Relaxed crystal structures

LaTaN3 (P21/c), relaxed in r2SCANh:
{"group": "P2_1/c", "cell": {"a": 7.058, "b": 5.72, "c": 8.297, "beta": 125.65}, "sites": [["La", "4e", 0.2396, 0.2444, 0.1231], ["Ta", "4e", 0.2281, 0.7228, 0.3561], ["N", "4e", 0.0597, 0.0328, 0.2915], ["N", "4e", 0.2696, 0.7346, 0.6378], ["N", "4e", 0.4209, 0.1002, 0.9622]]}

LaWN3 (Pna21), relaxed in r2SCANh:
{"group": "Pna2_1", "cell": {"a": 5.619, "b": 5.62, "c": 8.172}, "sites": [["La", "4a", 0.0192, 0.9956, 0.25], ["W", "4a", 0.5221, 0.0056, 0.0093], ["N", "4a", 0.497, 0.0558, 0.2303], ["N", "4a", 0.263, 0.7286, 0.0098], ["N", "4a", 0.7147, 0.274, 0.9529]]}

LaScS3 (Pnma), relaxed in r2SCANh:
{"group": "Pnma", "cell": {"a": 7.199, "b": 9.635, "c": 6.585}, "sites": [["La", "4c", 0.0926, 0.25, 0.4678], ["Sc", "4a", 0, 0, 0], ["S", "4c", 0.4679, 0.25, 0.6171], ["S", "8d", 0.1897, 0.5579, 0.6826]]}

LaScSe3 (Pnma), relaxed in r2SCANh:
{"group": "Pnma", "cell": {"a": 7.542, "b": 10.053, "c": 6.831}, "sites": [["La", "4c", 0.1007, 0.25, 0.4617], ["Sc", "4a", 0, 0, 0], ["Se", "4c", 0.4684, 0.25, 0.6238], ["Se", "8d", 0.1867, 0.5594, 0.6772]]}

LaLuSe3 (Cmcm), relaxed in r2SCANh:
{"group": "Cmcm", "cell": {"a": 4.073, "b": 13.153, "c": 9.991}, "sites": [["La", "4c", 0, 0.7473, 0.25], ["Lu", "4a", 0, 0, 0], ["Se", "4c", 0, 0.0833, 0.25], ["Se", "8f", 0, 0.3587, 0.0607]]}

LaScSe3 (Cmcm), relaxed in r2SCANh:
{"group": "Cmcm", "cell": {"a": 4.018, "b": 12.834, "c": 9.799}, "sites": [["La", "4c", 0, 0.7463, 0.25], ["Sc", "4a", 0, 0, 0], ["Se", "4c", 0, 0.0753, 0.25], ["Se", "8f", 0, 0.3613, 0.0567]]}

LaInS3 (Pnma), relaxed in r2SCANh:
{"group": "Pnma", "cell": {"a": 8.053, "b": 4.025, "c": 13.637}, "sites": [["La", "4c", 0.4061, 0.25, 0.8309], ["In", "4c", 0.161, 0.25, 0.0586], ["S", "4c", 0.317, 0.25, 0.2169], ["S", "4c", 0.1515, 0.25, 0.4885], ["S", "4c", 0.0246, 0.25, 0.8853]]}

LaYS3 (Pnma), relaxed in r2SCANh:
{"group": "Pnma", "cell": {"a": 7.486, "b": 4.053, "c": 15.448}, "sites": [["La", "4c", 0.3571, 0.25, 0.8001], ["Y", "4c", 0.2285, 0.25, 0.0436], ["S", "4c", 0.3487, 0.25, 0.2148], ["S", "4c", 0.128, 0.25, 0.4401], ["S", "4c", -0.0128, 0.25, 0.896]]}

LaScS3 (Pnma), relaxed in r2SCANh:
{"group": "Pnma", "cell": {"a": 8.111, "b": 3.95, "c": 13.507}, "sites": [["La", "4c", 0.4173, 0.25, 0.8265], ["Sc", "4c", 0.1606, 0.25, 0.0543], ["S", "4c", 0.3077, 0.25, 0.2163], ["S", "4c", 0.1589, 0.25, 0.4853], ["S", "4c", 0.0192, 0.25, 0.887]]}

LaScSe3 (Pnma), relaxed in r2SCANh:
{"group": "Pnma", "cell": {"a": 8.49, "b": 4.109, "c": 14.12}, "sites": [["La", "4c", 0.4151, 0.25, 0.826], ["Sc", "4c", 0.1609, 0.25, 0.0525], ["Se", "4c", 0.3097, 0.25, 0.2155], ["Se", "4c", 0.1567, 0.25, 0.4845], ["Se", "4c", 0.0188, 0.25, 0.8857]]}

LaScSe3 (Pnma), relaxed in r2SCANh:
{"group": "Pnma", "cell": {"a": 11.162, "b": 4.105, "c": 10.717}, "sites": [["La", "4c", 0.3016, 0.25, 0.494], ["Sc", "4c", 0.9847, 0.25, 0.3169], ["Se", "4c", 0.0376, 0.25, 0.8588], ["Se", "4c", 0.897, 0.25, 0.5589], ["Se", "4c", 0.2366, 0.25, 0.2025]]}
